Relaxed structures from a DFT study of these cases:
- an O vacancy with 2 N in place of 2 O beside it near the interface of amorphous Al2O3 on amorphous InGaZnO4
- an O vacancy near the interface of amorphous Al2O3 on amorphous InGaZnO4

They can include metastable forms and reference structures, such as a clean host or a free molecule. Learned potentials proposed many of the starting structures, and made any amorphous part.

A periodic cell (Al52Ga20In20N2O155Zn20, charge +3, net moment 1 μB), relaxed in HSE06:
269
Lattice="11 0 0 0 11 0 0 0 25.6374" pbc="T T T"
O 0.212 9.913 0.223
O 7.568 9.467 0.306
Ga 8.3 3.615 0.374
O 5.543 7.178 0.355
In 2.561 3.985 0.506
Zn 6.827 0.202 0.695
Zn 3.526 0.588 0.681
O 8.922 5.255 0.994
Ga 5.674 5.352 1.01
In 10.922 6.126 1.12
In 3.529 7.548 1.084
O 1.371 7.728 1.089
In 9.41 9.098 1.123
O 6.017 3.295 1.204
O 3.829 5.414 1.309
O 3.103 2.269 1.63
O 3.357 9.831 1.573
O 9.124 2.602 1.683
Zn 0.03 2.862 1.681
O 0.42 0.927 1.76
Zn 1.476 9.726 1.772
O 0.913 4.493 2.187
O 5.802 0.356 2.351
O 9.702 7.478 2.494
Ga 5.889 2.163 2.601
O 8.839 10.531 2.626
O 6.405 5.682 2.783
Zn 8.44 5.762 2.849
O 4.41 7.764 3.033
Ga 10.4 0.318 3.161
Ga 2.937 2.097 3.432
O 0.46 9.734 3.448
In 4.369 9.952 3.423
Zn 8.924 2.845 3.592
O 1.198 6.756 3.663
O 7.201 2.086 3.888
O 4.676 2.767 3.883
Ga 1.421 4.916 3.946
Ga 10.844 7.967 3.88
Zn 5.056 4.774 3.953
O 3.031 0.435 4.123
O 9.307 4.602 4.204
Zn 2.991 7.188 4.263
In 6.122 7.425 4.264
In 7.479 10.989 4.306
O 1.732 3.059 4.372
O 6.094 9.481 4.466
O 10.177 1.501 4.557
O 3.282 5.254 4.596
Zn 1.699 10.249 4.895
O 7.973 7.021 5.024
O 3.094 8.928 5.067
Ga 5.768 2.501 5.519
O 6.211 4.311 5.524
Zn 0.187 2.945 5.662
O 10.742 8.186 5.658
O 8.82 10.24 5.723
O 0.877 4.938 5.831
In 8.307 5.107 5.901
O 6.662 1.032 6.083
O 5.168 6.89 6.106
In 2.816 4.135 6.371
O 4.166 2.461 6.606
Zn 0.371 6.599 6.61
In 8.776 8.323 6.58
O 1.021 10.88 6.621
In 9.888 0.579 6.831
In 4.074 8.435 6.839
Zn 2.761 1.015 7.016
O 9.751 2.698 7.118
O 1.533 2.684 7.236
Zn 5.72 5.449 7.339
O 9.506 6.344 7.279
O 4.318 10.493 7.291
O 1.932 7.711 7.408
Ga 0.989 9.302 7.598
O 7.486 4.542 7.752
In 6.475 10.899 7.769
O 7.107 8.883 7.85
O 4.033 4.587 8.14
O 10.25 9.115 8.154
O 8.426 0.564 8.42
Ga 4.353 2.713 8.57
In 8.044 2.698 8.572
O 6.048 2.031 8.764
In 0.165 3.159 8.774
Zn 8.675 5.61 8.898
O 3.293 1.2 9.043
O 4.289 8.382 8.977
Ga 3.937 10.293 9.144
O 2.035 9.785 9.169
O 10.931 1.163 9.294
O 5.952 6.094 9.388
Zn 2.38 7.737 9.383
In 6.345 8.134 9.626
Ga 10.14 8.182 9.728
O 9.409 3.974 9.767
Zn 1.588 0.506 9.911
O 5.65 10.496 9.94
Ga 4.481 5.239 9.998
O 0.558 7.078 10.027
O 8.541 7.241 9.967
O 1.526 4.005 10.082
In 9.379 0.357 10.363
O 4.287 3.442 10.48
Zn 6.041 1.398 10.634
O 7.975 1.84 10.749
O 3.197 6.448 10.663
O 10.097 9.543 10.928
Ga 2.634 2.994 11.212
In 1.269 5.661 11.318
O 2.04 1.321 11.581
Zn 8.598 6.667 11.771
O 5.957 8.314 11.826
In 8.884 3.284 11.929
O 3.472 9.302 11.857
Ga 4.234 7.458 11.963
O 5.095 5.78 12.299
Zn 5.071 10.33 12.273
O 5.272 1.241 12.373
O 10.803 3.037 12.409
O 7.958 5.077 12.498
O 10.084 0.41 12.609
O 2.349 4.175 12.682
O 8.649 8.253 12.773
Ga 0.779 1.156 12.922
Ga 10.092 9.477 12.855
O 0.196 5.563 13.104
O 0.544 8.296 13.181
Ga 2.258 9.14 13.23
Al 6.439 5.311 13.315
O 3.036 7.254 13.357
Ga 6.986 8.437 13.454
N 7.905 2.2 13.644
Zn 3.899 4.744 13.6
Al 0.737 3.874 13.662
Ga 6.002 2.127 13.786
O 1.443 10.66 13.916
O 5.641 3.915 14.022
O 6.213 9.987 14.046
O 1.261 2.269 14.232
Al 0.397 6.868 14.242
N 6.891 6.764 14.551
O 9.508 9.89 14.623
In 9.111 0.877 14.751
Al 3.168 7.4 15.113
O 3.027 9.135 15.099
O 9.989 7.136 15.215
O 5.281 1.438 15.424
O 3.816 5.734 15.402
O 0.673 4.265 15.505
O 1.603 6.7 15.511
O 5.838 7.265 15.48
Al 6.053 10.807 15.622
Al 8.434 6.521 15.74
Al 1.827 10.336 15.679
O 2.956 3.373 15.921
Al 9.859 8.815 15.928
Al 1.263 2.476 15.982
O 10.256 2.066 16.071
Al 2.199 5.03 16.062
O 7.665 0.186 16.235
O 1.983 0.908 16.412
Al 4.45 2.695 16.51
O 8.512 4.898 16.464
O 8.286 8.163 16.504
O 0.416 9.476 16.451
Al 5.064 5.966 16.643
Al 9.325 3.333 16.813
O 5.475 9.568 16.757
O 5.394 4.208 16.974
Al 6.649 8.231 17.063
O 7.678 2.69 17.238
O 4.015 7.394 17.422
O 6.612 6.308 17.549
Al 7.058 4.347 17.581
O 2.669 10.003 17.685
Al 7.694 1.012 17.802
O 2.434 5.222 17.834
Al 4.168 9.181 17.88
O 4.103 1.835 18
O 1.239 2.642 18.011
Al 2.486 0.908 18.189
Al 0.931 9.459 18.194
O 9.865 3.366 18.491
Al 2.757 6.784 18.577
O 1.349 7.774 18.595
O 6.306 0.411 18.67
O 9.239 0.719 18.661
O 0.801 0.199 18.823
Al 10.742 1.79 18.808
Al 1.264 4.267 18.781
O 6.804 8.46 18.8
O 10.226 8.982 18.768
O 0.035 5.508 18.928
Al 7.215 6.744 19.244
O 7.478 4.615 19.301
O 8.947 6.649 19.309
Al 10.671 7.275 19.323
Al 9.375 4.863 19.433
Al 4.964 1.369 19.551
O 4.515 9.332 19.605
Al 9.414 10.246 19.685
Al 6.278 9.88 19.884
O 3.19 0.734 19.968
O 3.502 6.61 20.146
O 5.899 2.725 20.44
O 1.945 4.166 20.43
O 5.986 6.262 20.399
O 0.392 1.93 20.485
O 7.922 10.197 20.528
Al 0.94 0.166 20.724
O 1.869 9.617 20.742
Al 6.14 4.502 20.811
O 5.531 0.294 20.964
O 0.063 7.308 21.043
Al 3.614 10.201 21.001
O 9.764 4.584 21.098
O 10.35 10.457 21.115
Al 4.96 7.476 21.226
Al 2.95 5.387 21.264
O 6.232 8.73 21.485
Al 1.281 2.936 21.567
Al 6.586 1.607 21.772
O 4.387 4.474 21.76
Al 1.561 8.12 21.796
Al 0.044 5.704 21.968
O 3.559 8.464 21.974
O 8.192 2.347 22.234
Al 7.594 9.624 22.169
O 7.129 4.824 22.315
O 1.829 6.285 22.267
O 0.996 0.422 22.513
O 2.662 2.38 22.542
Al 8.781 4.155 22.512
O 0.525 3.993 22.712
O 3.811 10.884 22.791
Al 10.563 10.239 22.887
O 7.088 0.141 23.049
Al 4.126 3.22 22.962
O 5.046 6.76 23.02
O 9.046 9.048 22.996
O 5.542 2.18 23.139
O 9.733 5.899 23.172
Al 2.431 0.786 23.342
O 0.712 8.84 23.27
Al 6.449 5.841 23.621
Al 4.118 8.181 23.632
Al 5.354 0.043 23.691
Al 8.598 1.618 23.822
Al 9.23 7.444 23.8
O 7.501 7.197 24.144
O 9.963 0.518 24.159
O 9.288 3.48 24.197
O 5.404 9.287 24.218
Al 0.054 3.894 24.378
O 4.044 3.446 24.7
O 2.815 8.104 24.747
O 2.094 0.508 24.995
O 6.459 4.657 24.963
Al 1.002 8.404 25.014
Al 5.719 2.714 25.068
O 7.487 1.989 25.184
O 0.974 5.117 25.224
O 10.221 7.664 25.249
Al 6.55 8.309 25.157
O 5.191 0.87 25.277
O 0.54 2.549 25.374
Al 0.389 0.739 25.52

A periodic cell (Al52Ga20In20N2O155Zn20, charge +2), relaxed in HSE06:
269
Lattice="11 0 0 0 11 0 0 0 25.6374" pbc="T T T"
O 0.251 9.924 0.243
Ga 8.272 3.733 0.342
O 7.58 9.48 0.251
In 2.582 3.973 0.524
O 5.684 7.192 0.614
Zn 6.899 0.234 0.68
Zn 3.551 0.558 0.699
Ga 5.691 5.324 1.085
O 8.994 5.305 1.07
In 3.581 7.537 1.071
O 1.397 7.725 1.115
In 9.407 9.092 1.091
O 5.891 3.24 1.198
In 10.958 6.146 1.157
O 3.842 5.413 1.319
O 3.093 2.23 1.647
O 9.061 2.661 1.642
Zn 10.968 2.893 1.642
O 3.357 9.817 1.6
O 0.396 0.969 1.756
Zn 1.479 9.664 1.805
O 0.923 4.47 2.187
O 5.808 0.307 2.336
O 9.677 7.518 2.523
Ga 5.835 2.118 2.591
O 8.821 10.554 2.556
O 6.418 5.588 2.861
Zn 8.471 5.78 2.922
Ga 10.389 0.302 3.124
O 4.371 7.722 3.064
Ga 2.897 2.036 3.438
O 0.433 9.725 3.466
In 4.337 9.899 3.459
Zn 8.865 2.839 3.553
O 1.125 6.724 3.676
O 7.166 2.054 3.869
O 4.639 2.702 3.904
Ga 1.381 4.887 3.95
Ga 10.795 7.968 3.925
Zn 5.042 4.705 3.99
O 2.989 0.382 4.17
Zn 2.94 7.134 4.23
In 7.446 10.928 4.226
O 9.341 4.543 4.251
In 6.097 7.36 4.277
O 1.701 3.023 4.37
O 6.082 9.414 4.439
O 10.132 1.457 4.529
O 3.252 5.204 4.572
O 7.96 6.933 5.034
Zn 1.655 10.177 4.952
O 3.029 8.846 5.092
Ga 5.765 2.423 5.51
Zn 0.126 2.939 5.614
O 6.213 4.231 5.552
O 8.793 10.132 5.631
O 10.711 8.14 5.712
O 0.864 4.906 5.852
O 6.63 0.918 6.02
In 8.334 5.037 5.955
O 5.127 6.835 6.111
In 2.794 4.025 6.304
O 4.167 2.376 6.596
In 8.746 8.26 6.607
In 9.837 0.545 6.666
Zn 0.34 6.552 6.668
O 0.945 10.787 6.661
In 3.957 8.313 6.876
Zn 2.767 0.92 6.984
O 9.731 2.638 7.038
O 1.528 2.562 7.152
Zn 5.738 5.387 7.298
O 4.255 10.381 7.261
O 9.474 6.309 7.352
O 1.841 7.674 7.52
Ga 0.905 9.287 7.749
In 6.466 10.817 7.722
O 7.48 4.495 7.793
O 7.073 8.799 7.818
O 3.999 4.531 8.023
O 8.461 0.474 8.314
O 10.18 9.046 8.334
In 8.084 2.629 8.546
Ga 4.368 2.642 8.55
O 6.063 1.942 8.686
In 0.234 3.068 8.704
O 3.32 1.122 9.016
Zn 8.645 5.541 9.003
O 4.199 8.304 9.025
Ga 3.913 10.221 9.116
O 10.996 1.1 9.319
O 1.994 9.748 9.272
O 5.869 6.055 9.352
Zn 2.265 7.653 9.499
O 9.537 3.883 9.627
In 6.305 8.08 9.611
Ga 4.318 5.226 9.772
O 5.669 10.381 9.841
O 1.651 4.012 9.942
Ga 10.007 8.084 9.887
Zn 1.668 0.536 9.979
O 8.403 7.175 10.099
O 0.464 7.025 10.172
In 9.415 0.242 10.262
O 4.309 3.458 10.392
Zn 6.088 1.279 10.546
O 8.002 1.728 10.602
O 3.233 6.378 10.745
O 9.886 9.455 11.139
Ga 2.693 3.105 11.253
In 0.766 5.349 11.291
O 2.105 1.416 11.613
Ga 4.083 7.621 11.838
O 5.845 8.221 11.814
In 9.076 2.938 11.891
O 3.331 9.347 11.9
Zn 8.151 6.603 11.977
O 8.068 4.747 12.069
O 5.266 1.119 12.234
O 10.98 3.555 12.151
Zn 5.086 10.242 12.327
O 10.062 0.862 12.442
O 2.423 4.248 12.71
Ga 0.829 1.165 12.907
Ga 9.892 9.23 12.983
O 8.421 8.106 13.137
O 0.29 5.724 13.309
O 0.563 8.345 13.33
Ga 2.202 9.247 13.333
O 5.478 3.869 13.476
Al 7.19 4.344 13.532
O 3.642 7.068 13.482
Ga 5.945 2.067 13.62
Zn 3.971 5.063 13.552
O 6.635 6.319 13.577
N 7.823 2.546 13.733
Al 0.815 4.046 13.702
Ga 6.623 8.227 13.756
O 6.156 10.003 14.041
O 1.45 10.786 13.953
O 0.969 2.376 14.2
Al 0.559 6.954 14.478
O 9.554 10.105 14.561
In 9.059 1.137 14.686
N 7.289 5.71 14.783
O 3.023 9.191 15.029
O 5.278 1.455 15.297
Al 3.636 7.502 15.334
O 5.629 7.644 15.445
O 4.058 5.677 15.502
O 1.933 6.767 15.512
O 10.158 7.267 15.475
O 0.802 4.367 15.568
Al 6.071 10.876 15.596
Al 1.867 10.42 15.716
O 3.019 3.368 15.852
Al 5.739 5.776 15.93
Al 8.607 6.516 15.883
Al 9.79 8.996 15.927
Al 1.277 2.564 15.952
O 10.312 2.116 16.149
Al 2.415 5.068 16.064
O 7.699 0.286 16.192
O 8.164 8.255 16.32
O 2.022 1.02 16.359
Al 4.538 2.718 16.404
O 0.38 9.64 16.425
O 5.692 4.08 16.69
O 8.754 4.988 16.806
O 5.456 9.786 16.828
Al 9.463 3.379 16.949
Al 6.497 8.265 16.96
O 3.83 7.686 17.315
O 7.851 2.729 17.377
O 6.647 6.332 17.426
Al 7.152 4.347 17.627
O 2.636 10.159 17.645
Al 7.778 1.039 17.796
O 2.394 5.252 17.829
O 4.202 1.909 17.929
Al 4.114 9.324 17.864
Al 2.514 1.066 18.149
O 1.33 2.651 18.052
Al 0.891 9.565 18.143
Al 2.688 6.883 18.39
O 10.07 3.445 18.609
O 1.3 7.905 18.579
O 6.39 0.477 18.687
O 9.292 0.778 18.707
Al 1.175 4.332 18.744
O 6.725 8.488 18.725
O 10.17 9.073 18.705
O 0.826 0.236 18.879
Al 10.822 1.81 18.869
O 0.017 5.654 18.916
Al 7.175 6.776 19.166
O 7.474 4.716 19.335
O 8.912 6.77 19.333
Al 10.654 7.392 19.32
Al 9.384 4.995 19.419
Al 5.034 1.482 19.495
O 4.499 9.326 19.635
Al 9.44 10.304 19.711
Al 6.323 9.948 19.832
O 3.256 0.859 19.895
O 3.434 6.712 19.976
O 5.918 6.358 20.348
O 1.897 4.243 20.396
O 5.934 2.788 20.456
O 7.94 10.207 20.531
O 0.438 1.942 20.55
Al 0.964 0.192 20.781
Al 6.105 4.602 20.834
Al 4.824 7.748 20.759
O 2.005 9.727 20.846
O 5.491 0.34 20.908
O 0.084 7.409 21.039
Al 3.707 10.432 20.982
O 9.768 4.665 21.081
Al 2.949 5.488 21.14
O 10.393 10.443 21.136
O 6.189 8.767 21.433
Al 1.326 3.013 21.563
O 4.361 4.557 21.678
Al 6.558 1.646 21.83
Al 1.626 8.167 21.806
Al 0.061 5.769 21.938
O 3.6 8.29 22
O 1.835 6.308 22.218
Al 7.561 9.615 22.156
O 8.217 2.343 22.268
O 7.149 4.863 22.325
O 2.702 2.437 22.545
Al 8.803 4.178 22.481
O 1.003 0.453 22.574
O 0.516 4.028 22.705
O 3.833 10.913 22.786
Al 10.574 10.252 22.916
O 6.961 0.105 23.006
Al 4.139 3.36 22.965
O 9.032 9.077 22.999
O 5.591 2.382 23.147
O 9.774 5.939 23.175
O 0.727 8.854 23.286
Al 2.461 0.842 23.357
O 5.004 6.476 23.543
Al 4.138 7.95 23.634
Al 6.543 5.785 23.731
Al 5.329 10.855 23.748
Al 9.262 7.476 23.802
Al 8.678 1.714 23.88
O 9.973 0.532 24.194
O 9.303 3.527 24.205
O 7.558 7.182 24.194
O 5.372 9.146 24.241
Al 0.083 3.941 24.375
O 4.066 3.49 24.719
O 2.825 8.088 24.764
O 2.13 0.542 25.009
Al 5.713 2.656 25.048
Al 1.032 8.409 25.024
O 6.676 4.623 25.103
O 5.186 0.824 25.236
O 7.492 1.961 25.191
O 1.005 5.139 25.245
Al 6.558 8.246 25.205
O 10.253 7.685 25.256
O 0.545 2.571 25.359
Al 0.421 0.752 25.528

A periodic cell (Al52Ga20In20N2O155Zn20, charge +1, net moment 1 μB), relaxed in HSE06:
269
Lattice="11 0 0 0 11 0 0 0 25.6374" pbc="T T T"
O 0.243 9.918 0.234
Ga 8.254 3.741 0.338
O 7.569 9.479 0.256
In 2.569 3.967 0.526
Zn 6.855 0.235 0.625
O 5.67 7.184 0.606
Zn 3.585 0.547 0.704
Ga 5.675 5.316 1.093
O 8.971 5.32 1.055
In 3.563 7.532 1.073
O 1.38 7.716 1.111
In 9.4 9.09 1.107
O 5.897 3.247 1.19
In 10.949 6.133 1.167
O 3.825 5.412 1.318
O 3.084 2.232 1.628
O 9.051 2.665 1.615
O 3.359 9.77 1.557
O 0.402 0.952 1.738
Zn 10.96 2.874 1.651
Zn 1.484 9.669 1.791
O 5.657 0.335 2.179
O 0.908 4.453 2.204
O 9.705 7.505 2.521
Ga 5.828 2.1 2.575
O 8.851 10.505 2.617
O 6.395 5.587 2.864
Zn 8.453 5.78 2.912
Ga 10.422 0.293 3.132
O 4.38 7.725 3.071
Ga 2.912 2.03 3.423
In 4.401 9.907 3.394
Zn 8.851 2.818 3.538
O 0.474 9.713 3.473
O 1.163 6.693 3.688
O 7.161 1.966 3.838
O 4.647 2.689 3.896
Ga 10.844 7.949 3.913
Zn 5.031 4.702 4.023
Ga 1.387 4.842 3.978
O 3.026 0.35 4.082
O 9.261 4.54 4.232
Zn 2.965 7.121 4.277
In 6.102 7.381 4.27
O 10.114 1.498 4.45
O 1.714 2.977 4.378
O 6.169 9.455 4.366
In 7.589 10.947 4.375
O 3.241 5.181 4.617
Zn 1.731 10.178 4.926
O 7.967 6.953 4.997
O 3.101 8.844 5.119
Ga 5.73 2.388 5.527
O 6.196 4.189 5.545
Zn 0.132 2.781 5.628
O 10.739 8.095 5.7
O 8.895 10.176 5.787
O 0.829 4.819 5.855
In 8.237 5.036 5.921
O 6.668 0.944 6.095
O 5.168 6.798 6.106
In 2.781 4.003 6.38
O 4.15 2.314 6.603
Zn 0.321 6.476 6.638
In 8.752 8.233 6.588
O 1.056 10.738 6.666
In 4.04 8.293 6.897
In 9.952 0.382 7.075
Zn 2.798 0.878 7.059
O 9.726 2.506 7.102
O 1.503 2.511 7.188
O 9.446 6.277 7.31
O 4.285 10.358 7.341
Zn 5.64 5.354 7.409
O 1.907 7.562 7.464
Ga 1.004 9.164 7.645
O 7.438 4.457 7.773
O 7.05 8.754 7.786
In 6.441 10.78 7.763
O 3.978 4.466 8.083
O 10.245 9.075 8.201
O 8.369 0.42 8.495
In 8.026 2.584 8.526
Ga 4.348 2.664 8.592
In 0.173 3.044 8.716
O 6.03 1.923 8.758
Zn 8.594 5.526 8.953
O 4.242 8.256 9.029
O 3.319 1.095 9.083
O 10.909 1.001 9.22
O 2.009 9.665 9.229
Ga 3.927 10.155 9.221
O 5.867 6.032 9.372
Zn 2.328 7.575 9.457
O 9.437 3.854 9.622
In 6.322 8.066 9.64
Ga 10.049 8.095 9.75
Zn 1.597 0.432 9.892
O 5.716 10.319 9.877
O 1.576 3.934 9.955
O 0.44 6.968 10.032
O 8.425 7.199 9.96
Ga 4.538 5.216 10.291
In 9.377 0.272 10.423
O 4.299 3.375 10.48
Zn 6.08 1.228 10.59
O 7.993 1.782 10.736
O 3.085 6.363 10.781
O 9.826 9.376 11.022
Ga 2.626 2.984 11.175
In 1.003 5.454 11.297
O 1.987 1.331 11.533
In 8.927 3.285 11.796
O 3.525 9.318 11.843
O 7.801 4.998 11.888
Zn 8.348 6.817 11.852
Ga 4.193 7.434 12.012
O 5.982 8.157 11.983
O 10.848 3.654 12.134
O 5.062 5.667 12.172
O 5.404 1.03 12.331
Zn 5.248 10.117 12.42
O 10.199 0.403 12.485
O 2.355 4.032 12.711
Ga 0.887 1.02 12.939
Ga 10.015 9.401 12.926
Al 6.523 5.094 13.055
O 8.571 8.15 13.117
O 0.448 5.754 13.289
O 0.615 8.438 13.319
Ga 2.409 9.153 13.344
O 3.224 7.389 13.544
N 8.056 2.231 13.603
Zn 3.898 4.673 13.583
Ga 6.131 1.997 13.676
O 5.63 3.734 13.702
Al 0.723 4.003 13.663
Ga 6.814 8.106 13.896
O 1.669 10.759 13.956
O 6.335 9.925 14.132
O 0.709 2.293 14.192
Al 0.625 7.032 14.434
N 7.129 6.122 14.457
O 9.602 10.038 14.641
In 9.26 1.016 14.834
O 3.113 9.264 15.192
O 5.386 1.426 15.332
O 4.005 5.681 15.31
O 10.157 7.216 15.4
Al 3.565 7.543 15.377
O 0.799 4.322 15.521
O 5.479 7.686 15.461
Al 8.547 6.489 15.625
O 1.871 6.794 15.641
Al 6.158 10.834 15.637
Al 1.902 10.415 15.729
O 3.029 3.354 15.755
Al 5.711 5.843 15.773
Al 1.255 2.555 15.93
Al 2.391 5.075 16.024
Al 9.819 8.905 15.952
O 8.133 8.209 16.245
O 7.768 0.291 16.256
O 10.339 2.102 16.3
Al 4.57 2.726 16.344
O 2.005 1.031 16.357
O 0.413 9.608 16.433
O 5.682 4.138 16.563
O 8.703 4.981 16.599
Al 9.44 3.425 16.945
Al 6.475 8.231 16.946
O 5.492 9.79 16.877
O 7.824 2.776 17.356
O 6.612 6.327 17.354
O 3.813 7.669 17.352
Al 7.125 4.424 17.522
O 2.64 10.203 17.705
Al 7.775 1.093 17.823
O 2.402 5.229 17.803
Al 4.102 9.322 17.837
O 4.208 1.964 17.898
Al 2.519 1.098 18.141
O 1.341 2.672 18.054
Al 0.9 9.585 18.152
Al 2.652 6.873 18.383
O 10.062 3.499 18.592
O 1.291 7.926 18.606
O 6.384 0.508 18.685
O 9.272 0.831 18.748
Al 1.176 4.344 18.742
O 6.725 8.465 18.712
O 10.155 9.094 18.687
Al 10.812 1.84 18.835
O 0.798 0.258 18.878
O 0.029 5.678 18.926
Al 7.169 6.754 19.125
O 7.477 4.759 19.251
O 8.91 6.786 19.328
Al 10.644 7.416 19.321
Al 9.382 5.021 19.423
Al 5.035 1.516 19.469
O 4.494 9.339 19.623
Al 9.431 10.328 19.699
Al 6.312 9.948 19.802
O 3.262 0.908 19.873
O 3.411 6.709 19.968
O 5.904 6.36 20.321
O 5.94 2.816 20.434
O 1.887 4.253 20.398
O 0.418 1.967 20.535
O 7.928 10.199 20.507
Al 4.807 7.756 20.735
Al 0.935 0.216 20.774
Al 6.078 4.619 20.827
O 2 9.761 20.84
O 5.482 0.365 20.89
Al 3.701 10.472 20.943
O 0.068 7.431 21.044
O 9.754 4.676 21.078
Al 2.931 5.502 21.141
O 10.376 10.45 21.134
O 6.168 8.774 21.424
Al 1.311 3.022 21.56
O 4.343 4.569 21.669
Al 6.549 1.661 21.815
Al 1.62 8.185 21.8
Al 0.045 5.785 21.938
O 3.578 8.272 21.99
Al 7.548 9.616 22.133
O 1.812 6.315 22.218
O 8.211 2.35 22.26
O 7.14 4.878 22.306
O 2.69 2.445 22.541
Al 8.792 4.188 22.479
O 0.984 0.477 22.568
O 0.5 4.036 22.703
O 3.815 10.915 22.753
Al 10.56 10.258 22.913
O 6.944 0.106 22.981
Al 4.124 3.374 22.958
O 9.014 9.081 22.989
O 5.591 2.422 23.12
O 9.752 5.948 23.167
O 0.719 8.869 23.281
Al 2.452 0.844 23.351
O 4.99 6.468 23.533
Al 4.119 7.939 23.625
Al 6.531 5.787 23.723
Al 5.31 10.842 23.708
Al 9.243 7.485 23.802
Al 8.674 1.723 23.874
O 9.96 0.533 24.188
O 9.293 3.531 24.198
O 7.54 7.188 24.188
O 5.353 9.142 24.232
Al 0.074 3.933 24.374
O 4.056 3.505 24.71
O 2.804 8.065 24.751
O 2.138 0.534 25.004
Al 5.706 2.67 25.025
Al 1.017 8.402 25.021
O 6.665 4.62 25.085
O 5.162 0.842 25.163
O 7.476 1.958 25.171
O 0.989 5.131 25.25
Al 6.542 8.248 25.204
O 0.54 2.562 25.35
O 10.237 7.687 25.251
Al 0.429 0.745 25.522
